Relaxed structures: I4/mmm TiGa3(001) on P63/mmc WS2(0001)

3 cells of TiGa3(001) on 5 of WS2(0001), with [110] along [1-100]; the film is strained by +3.4% and −0.5% in the plane and −0.8% along its normal. The learned potential PET-MAD placed the film on the substrate, for up to three pairs of terminations. DFT then relaxed up to 6 Å on each side of the interface, with the rest of the substrate held and the rest of the film rigid, and the same atoms of each slab alone.

The interface (27 Ga, 40 S, 9 Ti and 20 W atoms), relaxed in r2SCAN+rVV10:
96
Lattice="0 5.4861 0 -7.9185 -2.7431 0 0 0 48" pbc="T T F"
S -6.334 -1.83 6.551
S -7.917 0.913 6.551
S -4.75 0.913 6.551
S -1.582 0.913 6.551
S -3.166 3.656 6.551
W -4.752 -0.916 8.113
W -6.335 1.827 8.113
W -3.168 1.827 8.113
W -0.001 1.827 8.113
W -1.584 4.57 8.113
S -6.335 -1.829 9.675
S -4.751 0.914 9.675
S -1.584 0.914 9.675
S -3.167 3.657 9.675
S 0 3.657 9.675
S -4.751 -0.914 12.728
S -6.335 1.829 12.728
S -3.167 1.829 12.728
S 0 1.829 12.728
S -1.584 4.572 12.728
W -6.335 -1.829 14.29
W -4.751 0.914 14.29
W -1.584 0.914 14.29
W -3.167 3.657 14.29
W 0 3.657 14.29
S -4.751 -0.914 15.851
S -6.335 1.829 15.851
S -3.167 1.829 15.851
S 0 1.829 15.851
S -1.584 4.572 15.851
S -6.335 -1.829 18.937
S -4.751 0.914 18.937
S -1.584 0.914 18.937
S -3.167 3.657 18.937
S 0 3.657 18.937
W -4.751 -0.914 20.499
W -6.335 1.829 20.499
W -3.167 1.829 20.499
W 0 1.829 20.499
W -1.584 4.572 20.499
S -6.335 -1.829 22.061
S -4.751 0.914 22.061
S -1.584 0.914 22.061
S -3.167 3.657 22.061
S 0 3.657 22.061
S -4.751 -0.951 25.106
S -6.373 1.799 25.149
S -3.129 1.8 25.148
S -0.027 1.838 25.22
S -1.556 4.581 25.219
W -6.329 -1.854 26.698
W -4.751 0.893 26.66
W -3.172 3.633 26.698
W -7.909 0.912 26.799
W -1.594 0.911 26.797
S -4.751 -0.934 28.192
S -6.261 1.825 28.3
S -3.24 1.825 28.298
S -7.87 -0.935 28.396
S -1.632 4.552 28.397
Ga -4.759 -0.925 30.706
Ga -7.397 1.826 30.949
Ti -4.761 1.821 30.854
Ga -2.123 1.838 30.943
Ti -7.444 -0.92 30.96
Ti -2.075 4.58 30.959
Ga -3.447 0.438 33.047
Ga -6.071 3.204 33.047
Ga -6.071 0.435 33.06
Ga -0.804 0.454 33.11
Ga -3.45 3.205 33.062
Ga -0.801 3.199 33.096
Ga -7.398 -0.922 35.224
Ti -4.762 -0.924 35.229
Ti -7.395 1.822 35.242
Ga -4.761 1.819 35.188
Ti -2.126 1.823 35.242
Ga -2.125 4.566 35.226
Ga -6.079 0.448 37.394
Ga -0.8 0.448 37.394
Ga -3.44 0.45 37.392
Ga -6.079 3.193 37.392
Ga -3.44 3.191 37.394
Ga -0.8 3.193 37.392
Ti -7.405 -0.926 39.479
Ti -4.765 1.818 39.479
Ti -2.125 4.561 39.479
Ga -4.763 -0.923 39.567
Ga -7.403 1.82 39.567
Ga -2.124 1.82 39.567
Ga -6.081 0.451 41.678
Ga -3.443 0.456 41.68
Ga -0.802 0.451 41.678
Ga -6.083 3.199 41.68
Ga -3.441 3.194 41.678
Ga -0.804 3.199 41.68

The strained slab of I4/mmm TiGa3(001) alone (27 Ga and 9 Ti atoms), relaxed in r2SCAN+rVV10:
36
Lattice="0 5.4861 0 -7.9185 -2.7431 0 0 0 25.6" pbc="T T F"
Ga -4.762 -0.948 7.306
Ga -7.398 1.795 7.306
Ga -2.121 1.795 7.28
Ti -7.401 -0.948 7.633
Ti -4.76 1.795 7.633
Ti -2.121 4.538 7.63
Ga -6.081 0.424 9.683
Ga -3.438 0.427 9.663
Ga -0.804 0.425 9.682
Ga -6.08 3.167 9.665
Ga -3.438 3.165 9.682
Ga -0.805 3.162 9.663
Ga -7.401 -0.948 11.793
Ga -4.761 1.796 11.794
Ga -2.122 4.539 11.791
Ti -4.761 -0.947 11.895
Ti -7.401 1.795 11.895
Ti -2.122 1.796 11.896
Ga -6.079 0.425 14.037
Ga -3.44 0.427 14.035
Ga -0.8 0.425 14.037
Ga -6.08 3.17 14.035
Ga -3.44 3.168 14.037
Ga -0.8 3.17 14.035
Ti -7.405 -0.949 16.122
Ti -4.765 1.794 16.122
Ti -2.126 4.537 16.122
Ga -4.763 -0.947 16.21
Ga -7.403 1.796 16.21
Ga -2.124 1.796 16.21
Ga -6.081 0.427 18.321
Ga -3.443 0.433 18.322
Ga -0.802 0.427 18.321
Ga -6.083 3.176 18.322
Ga -3.441 3.17 18.321
Ga -0.804 3.176 18.322

The interface (27 Ga, 40 S, 9 Ti and 20 W atoms), relaxed in r2SCAN+rVV10:
96
Lattice="0 5.4861 0 -7.9185 -2.7431 0 0 0 50.4" pbc="T T F"
S -6.334 -1.83 7.405
S -7.917 0.913 7.405
S -4.75 0.913 7.405
S -1.582 0.913 7.405
S -3.166 3.656 7.405
W -4.752 -0.916 8.967
W -6.335 1.827 8.967
W -3.168 1.827 8.967
W -0.001 1.827 8.967
W -1.584 4.57 8.967
S -6.335 -1.829 10.529
S -4.751 0.914 10.529
S -1.584 0.914 10.529
S -3.167 3.657 10.529
S 0 3.657 10.529
S -4.751 -0.914 13.582
S -6.335 1.829 13.582
S -3.167 1.829 13.582
S 0 1.829 13.582
S -1.584 4.572 13.582
W -6.335 -1.829 15.144
W -4.751 0.914 15.144
W -1.584 0.914 15.144
W -3.167 3.657 15.144
W 0 3.657 15.144
S -4.751 -0.914 16.706
S -6.335 1.829 16.706
S -3.167 1.829 16.706
S 0 1.829 16.706
S -1.584 4.572 16.706
S -6.335 -1.829 19.792
S -4.751 0.914 19.792
S -1.584 0.914 19.792
S -3.167 3.657 19.792
S 0 3.657 19.792
W -4.751 -0.914 21.354
W -6.335 1.829 21.354
W -3.167 1.829 21.354
W 0 1.829 21.354
W -1.584 4.572 21.354
S -6.335 -1.829 22.915
S -4.751 0.914 22.915
S -1.584 0.914 22.915
S -3.167 3.657 22.915
S 0 3.657 22.915
S -4.749 -0.896 25.97
S -6.337 1.848 25.973
S -3.162 1.848 25.973
S -0.002 1.848 25.979
S -1.578 4.59 25.979
W -6.334 -1.809 27.536
W -7.916 0.932 27.544
W -4.75 0.936 27.532
W -1.583 0.932 27.544
W -3.165 3.677 27.536
S -7.918 -0.899 29.112
S -4.749 -0.888 29.095
S -6.326 1.852 29.101
S -3.173 1.851 29.1
S -1.581 4.587 29.111
Ga -6.093 2.046 32.217
Ga -3.459 2.046 32.225
Ga -0.823 2.015 32.242
Ga -0.814 4.76 32.243
Ga -6.103 -0.703 32.293
Ga -3.45 -0.7 32.285
Ti -7.416 -2.083 34.329
Ti -4.777 0.667 34.319
Ti -2.137 3.404 34.33
Ga -7.419 0.662 34.383
Ga -2.135 0.663 34.382
Ga -4.776 3.407 34.385
Ga -6.096 -0.712 36.483
Ga -3.458 -0.712 36.47
Ga -6.098 2.031 36.465
Ga -3.456 2.03 36.476
Ga -0.816 2.042 36.468
Ga -0.82 4.785 36.479
Ti -7.417 0.664 38.617
Ti -2.138 0.664 38.617
Ti -4.777 3.407 38.617
Ga -7.418 -2.079 38.691
Ga -4.778 0.664 38.691
Ga -2.139 3.407 38.691
Ga -6.093 -0.716 40.837
Ga -3.454 -0.709 40.835
Ga -6.094 2.034 40.835
Ga -3.453 2.027 40.837
Ga -0.815 2.034 40.835
Ga -0.814 4.77 40.837
Ti -7.412 -2.09 42.882
Ti -4.772 0.653 42.882
Ti -2.133 3.396 42.882
Ga -7.415 0.647 43.048
Ga -2.136 0.647 43.048
Ga -4.775 3.39 43.048

The strained slab of I4/mmm TiGa3(001) alone (27 Ga and 9 Ti atoms), relaxed in r2SCAN+rVV10:
36
Lattice="0 5.4861 0 -7.9185 -2.7431 0 0 0 24" pbc="T T F"
Ga -6.097 -0.7 6.602
Ga -3.457 -0.699 6.6
Ga -6.097 2.044 6.599
Ga -3.457 2.043 6.601
Ga -0.818 2.045 6.599
Ga -0.818 4.787 6.601
Ti -7.417 -2.071 8.714
Ga -7.417 0.672 8.726
Ti -4.778 0.672 8.713
Ga -2.138 0.672 8.726
Ga -4.778 3.415 8.727
Ti -2.138 3.415 8.714
Ga -3.458 -0.7 10.846
Ga -6.098 2.043 10.846
Ga -0.819 2.043 10.846
Ga -6.098 -0.7 10.857
Ga -3.458 2.043 10.857
Ga -0.819 4.786 10.857
Ti -7.418 0.672 12.991
Ti -2.139 0.672 12.991
Ti -4.779 3.415 12.991
Ga -7.419 -2.07 13.064
Ga -4.78 0.673 13.064
Ga -2.14 3.416 13.064
Ga -6.094 -0.707 15.211
Ga -3.456 -0.7 15.209
Ga -6.095 2.043 15.209
Ga -3.454 2.036 15.211
Ga -0.816 2.043 15.209
Ga -0.815 4.779 15.211
Ti -7.413 -2.081 17.256
Ti -4.774 0.662 17.256
Ti -2.134 3.405 17.256
Ga -7.416 0.656 17.422
Ga -2.137 0.656 17.422
Ga -4.777 3.399 17.422
